Relaxed structures from a DFT study of the aqueous equilibrium [GaCl3(H2O)] ⇌ [GaCl3(OH)]⁻ + H⁺

They can include metastable forms and fragments. Learned potentials proposed many of the starting structures.

A dissolved species (3 Cl, 1 Ga, 4 H and 2 O atoms, singlet), relaxed in B3LYP-D4 in a continuum of water:
10
pbc="F F F"
Ga -0.034 -0.044 0.094
Cl -0.67 1.406 1.642
Cl -0.061 -2.231 0.437
Cl 0.659 0.717 -1.874
O -2.078 -0.164 -0.564
O 1.948 0.021 0.929
H -2.478 0.683 -0.829
H -2.24 -0.772 -1.307
H 2.34 0.91 0.993
H 2.614 -0.526 0.477

A dissolved species (3 Cl, 1 Ga, 2 H and 1 O atoms, singlet), relaxed in B3LYP-D4 in a continuum of water:
7
pbc="F F F"
Ga -0.307 0.648 -0.233
Cl -1.895 0.827 1.263
Cl 1.236 2.19 -0.086
Cl -1.034 0.289 -2.263
O 0.687 -1.02 0.191
H 1.096 -1.07 1.076
H 0.217 -1.864 0.052

A dissolved species (3 Cl, 1 Ga, 4 H and 2 O atoms, singlet), relaxed in B3LYP-D4 in a continuum of water:
10
pbc="F F F"
Ga -0.004 0.056 -0.003
Cl 0.229 -0.945 1.961
Cl -0.056 -1.189 -1.837
Cl -0.179 2.26 -0.128
O -2.153 -0.065 0.08
O 2.137 0.271 -0.095
H 2.645 -0.555 -0.015
H -2.573 0.423 0.809
H 2.476 0.708 -0.896
H -2.521 -0.965 0.125

A dissolved species (3 Cl, 1 Ga, 2 H and 1 O atoms, singlet), relaxed in B3LYP-D4 in a continuum of water:
7
pbc="F F F"
Ga -0.515 -0.446 -0.331
Cl -1.855 -1.134 1.255
Cl -1.476 0.762 -1.88
Cl 0.816 -1.997 -1.113
O 0.633 0.879 0.612
H 1.271 1.377 0.066
H 1.126 0.558 1.391

A dissolved species (3 Cl, 1 Ga, 6 H and 3 O atoms, singlet), relaxed in B3LYP-D4 in a continuum of water:
13
pbc="F F F"
Ga 0.448 0.784 -0.017
Cl 2.519 0.44 -0.963
Cl 1.08 1.729 1.978
Cl -0.229 2.638 -1.173
O 0.559 -1.115 1.012
O -1.545 0.586 0.685
O -0.337 -0.496 -1.549
H -0.924 -1.209 -1.241
H 0.923 -1.847 0.484
H 1.117 -1.058 1.807
H -1.747 -0.301 1.028
H 0.362 -0.931 -2.068
H -2.225 0.78 0.018

A dissolved species (3 Cl, 1 Ga, 6 H and 3 O atoms, singlet), relaxed in B3LYP-D4 in a continuum of water:
13
pbc="F F F"
Ga 0.321 -0.538 0.156
Cl -1.412 -0.747 1.674
Cl 1.304 -2.558 0.584
Cl 1.811 0.164 -1.462
O -0.939 -1.304 -1.353
O -0.609 1.401 -0.234
O 1.436 0.49 1.612
H -0.471 1.731 -1.139
H 1.964 1.233 1.268
H -1.887 -1.263 -1.137
H -1.57 1.414 -0.084
H -0.843 -0.877 -2.223
H 0.897 0.856 2.336

A dissolved species with 12 outer waters (3 Cl, 1 Ga, 28 H and 14 O atoms, singlet), relaxed in B3LYP-D4 in a continuum of water:
46
pbc="F F F"
Ga 0.208 -0.296 0.719
Cl 0.075 0.891 2.624
Cl -1.201 -2.016 0.475
Cl 1.716 0.394 -0.835
O -1.222 0.907 -0.196
O 1.59 -1.587 1.504
H -0.997 1.887 -0.218
H -1.302 0.581 -1.143
H 2.468 -1.155 1.709
H 1.799 -2.266 0.789
O 3.177 2.143 2.444
H 2.928 2.675 1.655
H 2.315 1.878 2.81
O -3.073 -0.154 3.517
H -2.118 0.021 3.508
H -3.362 0.123 2.618
O -4.96 -1.389 -0.488
H -4.571 -0.638 0.024
H -5.903 -1.181 -0.566
O -1.304 -0.253 -2.574
H -2.189 -0.688 -2.72
H -1.164 0.318 -3.344
O 4.64 -1.768 -0.496
H 4.708 -1.141 -1.232
H 4.444 -1.209 0.29
O 2.124 3.399 0.16
H 2.649 4.015 -0.374
H 2.142 2.551 -0.327
O -3.744 0.634 0.919
H -4.186 1.496 0.873
H -2.855 0.771 0.515
O 3.97 -0.406 1.877
H 3.764 0.552 2.041
H 4.491 -0.698 2.64
O 2.22 -3.16 -0.527
H 3.087 -2.713 -0.666
H 1.643 -2.872 -1.273
O -3.656 -1.529 -2.875
H -4.229 -1.144 -3.555
H -4.174 -1.463 -2.031
O 0.508 -2.472 -2.644
H 1.007 -2.337 -3.463
H -0.068 -1.678 -2.57
O -0.643 3.488 -0.174
H 0.323 3.581 -0.005
H -1.076 3.91 0.584

A dissolved species with 12 outer waters (3 Cl, 1 Ga, 26 H and 13 O atoms, singlet), relaxed in B3LYP-D4 in a continuum of water:
43
pbc="F F F"
Ga -2.965 0.863 1.139
Cl -3.901 -0.415 2.673
Cl -3.597 2.971 1.36
Cl -3.443 0.152 -0.9
O -1.097 0.855 1.413
H -0.511 1.336 0.714
H -0.605 0.015 1.755
O 0.199 -1.124 2.327
H 0.322 -1.868 1.674
H -0.296 -1.485 3.103
O 2.927 -1.372 -0.254
H 2.339 -0.853 -0.852
H 2.946 -0.855 0.581
O 2.52 2.617 1.188
H 2.621 1.716 1.585
H 3.331 2.761 0.678
O 0.345 2.059 -0.308
H -0.182 2.847 -0.59
H 1.148 2.38 0.182
O -0.945 -2.382 -4.239
H -0.378 -1.601 -4.46
H -1.79 -2.217 -4.684
O 2.657 0.059 2.177
H 1.783 -0.355 2.384
H 3.233 -0.139 2.931
O 1.039 -0.098 -1.86
H 0.315 -0.743 -1.678
H 0.778 0.721 -1.377
O -1.389 -1.972 4.378
H -1.176 -1.582 5.241
H -2.204 -1.518 4.099
O 0.763 -0.249 -4.576
H 0.344 0.551 -4.929
H 0.893 -0.07 -3.611
O 0.724 -2.962 0.436
H 1.566 -2.52 0.176
H 0.096 -2.718 -0.28
O -1.393 4.041 -1.016
H -2.108 3.889 -0.373
H -1.11 4.955 -0.854
O -0.974 -1.998 -1.54
H -1.771 -1.494 -1.304
H -1.056 -2.198 -2.508

A dissolved species with 12 outer waters (3 Cl, 1 Ga, 30 H and 15 O atoms, singlet), relaxed in B3LYP-D4 in a continuum of water:
49
pbc="F F F"
Ga 0.203 1.806 -0.59
Cl 1.882 1.981 -2.256
Cl 1.478 2.683 1.191
Cl -0.823 3.796 -1.133
O 0.907 -0.003 -0.083
O -1.392 1.327 0.696
O -1.016 0.751 -1.981
H -1.449 -0.012 -1.51
H 1.048 -0.703 -0.774
H 0.679 -0.476 0.767
H -1.655 0.383 0.556
H -0.529 0.348 -2.747
H -2.242 1.838 0.512
O 3.775 -0.536 -1.506
H 3.305 0.26 -1.827
H 3.081 -1.224 -1.539
O -0.42 -3.133 0.036
H -0.033 -2.714 0.849
H -0.677 -4.033 0.283
O 3.92 0.478 1.102
H 3.181 1.118 1.116
H 3.89 0.088 0.196
O 3.156 -1.533 2.782
H 3.479 -0.817 2.174
H 3.67 -2.319 2.543
O -3.524 1.938 -2.505
H -2.615 1.572 -2.439
H -4.072 1.194 -2.798
O 1.341 -2.028 -1.789
H 0.917 -1.712 -2.613
H 0.694 -2.6 -1.319
O 0.551 -1.576 2.011
H -0.013 -1.349 2.792
H 1.483 -1.637 2.343
O -3.74 2.432 0.181
H -3.743 3.392 0.314
H -3.758 2.309 -0.802
O -0.931 -0.818 4.172
H -0.968 0.151 3.965
H -1.854 -1.114 4.163
O 0.437 -0.439 -3.925
H 0.104 -0.559 -4.828
H 1.173 0.194 -3.995
O -2.139 -1.073 -0.359
H -3.073 -1.32 -0.428
H -1.626 -1.911 -0.235
O -0.928 1.801 3.398
H -0.019 2.144 3.396
H -1.112 1.654 2.442

A dissolved species (3 Cl, 1 Ga, 1 H and 1 O atoms, charge -1, singlet), relaxed in B3LYP-D4 in a continuum of water:
6
pbc="F F F"
Ga -0.146 0.084 0.273
Cl 0.679 0.829 2.199
Cl -1.286 -1.8 0.637
Cl -1.558 1.597 -0.565
O 1.298 -0.191 -0.838
H 1.013 -0.519 -1.705

A dissolved species with 12 outer waters (3 Cl, 1 Ga, 25 H and 13 O atoms, charge -1, singlet), relaxed in B3LYP-D4 in a continuum of water:
42
pbc="F F F"
Ga -3.495 0.027 -0.48
Cl -4.841 -1.698 -0.148
Cl -3.208 0.264 -2.693
Cl -4.434 1.901 0.283
O -1.919 -0.348 0.38
H -1.353 0.419 0.629
O -1.422 3.437 0.155
H -0.9 2.749 0.635
H -2.347 3.159 0.267
O 0.012 1.433 1.299
H 0.717 0.983 0.772
H 0.025 1.015 2.193
O -0.018 -2.011 -0.575
H -0.766 -1.442 -0.254
H 0 -2.77 0.052
O -0.244 -3.897 1.468
H -0.785 -3.238 1.966
H 0.566 -4.001 1.989
O -0.955 2.771 -2.474
H -1.103 3.037 -1.532
H -1.673 2.139 -2.653
O 1.193 1.03 -2.778
H 0.47 1.69 -2.652
H 0.72 0.203 -3.03
O 4.379 -0.433 0.308
H 3.428 -0.292 0.057
H 4.701 -1.116 -0.299
O 5.741 1.953 0.027
H 5.495 2.315 -0.837
H 5.248 1.099 0.089
O -0.149 0.111 3.722
H 0.689 -0.287 4.005
H -0.704 -0.648 3.42
O 1.783 0.051 -0.294
H 1.647 0.477 -1.18
H 1.234 -0.77 -0.348
O -1.733 -1.857 2.587
H -1.918 -1.316 1.77
H -2.596 -2.038 2.989
O -0.221 -1.357 -3.24
H -1.131 -1.018 -3.265
H -0.132 -1.726 -2.33
